Relaxed structures from a DFT study of the aqueous cleavage of the Si-O bond of Si(OH)3-OSi(OH)3 (a cluster model of SiO2) by water (helped by H2PO4⁻); 3 further explicit waters

They can include metastable forms and fragments. Learned potentials proposed many of the starting structures.

The reactants' complex (16 H, 15 O, 1 P and 2 Si atoms, charge -1, singlet), relaxed in B3LYP-D4 in a continuum of water:
34
pbc="F F F"
O 1.005 2.29 -1.952
Si 1.186 2.286 -0.334
O 2.231 3.489 0.049
O -0.253 2.495 0.416
O 1.883 0.916 0.18
Si 2.317 -0.325 1.128
O 1.119 -0.662 2.189
O 2.703 -1.639 0.246
O 3.675 0.158 1.91
O -2.664 2.364 -1.142
O -1.214 0.305 1.487
P -1.947 -0.573 0.485
O -3.327 0.101 0.09
O -1.142 -0.911 -0.751
O -2.459 -1.892 1.201
O -1.07 0.795 -2.8
O 0.56 -2.965 -0.698
O -0.257 -3.174 1.952
H 0.266 1.749 -2.338
H 2.057 4.382 -0.284
H -0.105 -2.233 -0.819
H 0.296 -2.406 2.21
H 1.961 -2.169 -0.148
H -1.107 0.078 -2.109
H 4.155 -0.491 2.445
H -1.885 2.615 -0.601
H -3.18 0.988 -0.37
H -2.253 1.935 -1.924
H -0.63 1.693 0.887
H -1.085 0.357 -3.663
H 0.57 -3.477 -1.52
H 0.221 -0.263 1.987
H 0.058 -3.373 1.043
H -1.686 -2.443 1.545

The products' complex (16 H, 15 O, 1 P and 2 Si atoms, charge -1, singlet), relaxed in B3LYP-D4 in a continuum of water:
34
pbc="F F F"
O 3.787 0.228 0.396
Si 2.479 -0.743 0.498
O 1.879 -0.993 -1.017
O 2.901 -2.153 1.187
O 1.417 0.124 1.393
Si -0.674 2.553 -0.029
O -1.764 1.906 1.01
O 0.81 2.692 0.641
O -1.188 4.031 -0.491
O 1.184 -4.153 0.857
O -1.223 -3.042 0.463
P -1.571 -1.596 0.324
O -1.123 -0.648 1.424
O -3.14 -1.491 0.12
O -0.908 -1.083 -1.056
O -4.164 0.934 0.053
O 1.634 1.245 -2.669
O -0.642 1.585 -1.352
H 4.625 -0.139 0.078
H 0.917 -1.181 -1.103
H 2.28 -2.931 1.083
H -1.569 0.965 1.285
H 1.179 1.844 0.985
H -1.241 4.744 0.162
H 0.289 -3.735 0.726
H 1.095 -4.699 1.653
H 0.479 -0.216 1.476
H -3.527 -0.56 0.079
H -3.388 1.453 0.365
H -4.316 1.228 -0.859
H 2.307 1.914 -2.468
H 1.893 0.454 -2.144
H -0.917 -0.092 -1.178
H 0.202 1.554 -1.891

An intermediate (16 H, 15 O, 1 P and 2 Si atoms, charge -1, singlet), relaxed in B3LYP-D4 in a continuum of water:
34
pbc="F F F"
O 3.335 0.93 1.473
Si 2.278 0.001 0.629
O 2.78 -0.059 -0.929
O 2.313 -1.475 1.33
O 0.767 0.615 0.751
Si 0.053 2.217 0.324
O 1.586 2.89 0.505
O -1.059 2.047 1.593
O -0.601 3.773 -0.105
O 1.195 -3.578 -0.053
O -1.543 -3.165 -0.397
P -1.689 -1.697 -0.224
O -1.009 -1.152 1.078
O -3.206 -1.297 -0.121
O -1.049 -0.932 -1.443
O -3.543 1.157 0.678
O 1.454 -1.967 -2.329
O -0.421 1.508 -1.16
H 3.081 1.871 1.397
H 2.327 -0.721 -1.515
H 1.909 -2.244 0.859
H 1.604 3.846 0.351
H -0.877 1.302 2.184
H -1.565 3.834 -0.061
H 1.459 -4.489 0.144
H 0.21 -3.582 -0.112
H -0.265 -0.448 0.961
H -3.36 -0.333 0.172
H -3.808 1.741 -0.05
H -2.682 1.519 1
H 0.545 -1.624 -2.209
H 1.506 -2.675 -1.65
H -0.822 0.07 -1.33
H -0.903 2.116 -1.74

An intermediate (16 H, 15 O, 1 P and 2 Si atoms, charge -1, singlet), relaxed in B3LYP-D4 in a continuum of water:
34
pbc="F F F"
O 3.343 1.081 1.215
Si 2.318 0.043 0.473
O 2.833 -0.178 -1.057
O 2.281 -1.344 1.322
O 0.812 0.705 0.479
Si 0.193 2.24 0.209
O 0.876 3.265 -0.905
O -1.386 2.432 0.724
O 0.985 3.002 1.533
O 1.233 -3.557 0.158
O -1.469 -3.241 0.072
P -1.716 -1.765 -0.022
O -1.092 -1.028 1.258
O -3.278 -1.515 0.136
O -1.195 -1.072 -1.268
O -3.728 1.089 0.16
O 1.227 -2.004 -2.194
O -0.603 1.413 -1.383
H 2.936 1.918 1.505
H 2.295 -0.835 -1.583
H 1.91 -2.17 0.914
H 1.419 3.955 -0.498
H -1.483 2.935 1.546
H 0.816 2.613 2.403
H 0.239 -3.556 0.184
H 1.516 -4.44 0.44
H -0.373 -0.386 1.029
H -3.502 -0.531 0.131
H -2.874 1.558 0.329
H -4.027 1.413 -0.704
H 0.335 -1.656 -1.947
H 1.369 -2.716 -1.537
H -0.885 0.433 -1.316
H -1.327 1.901 -1.805
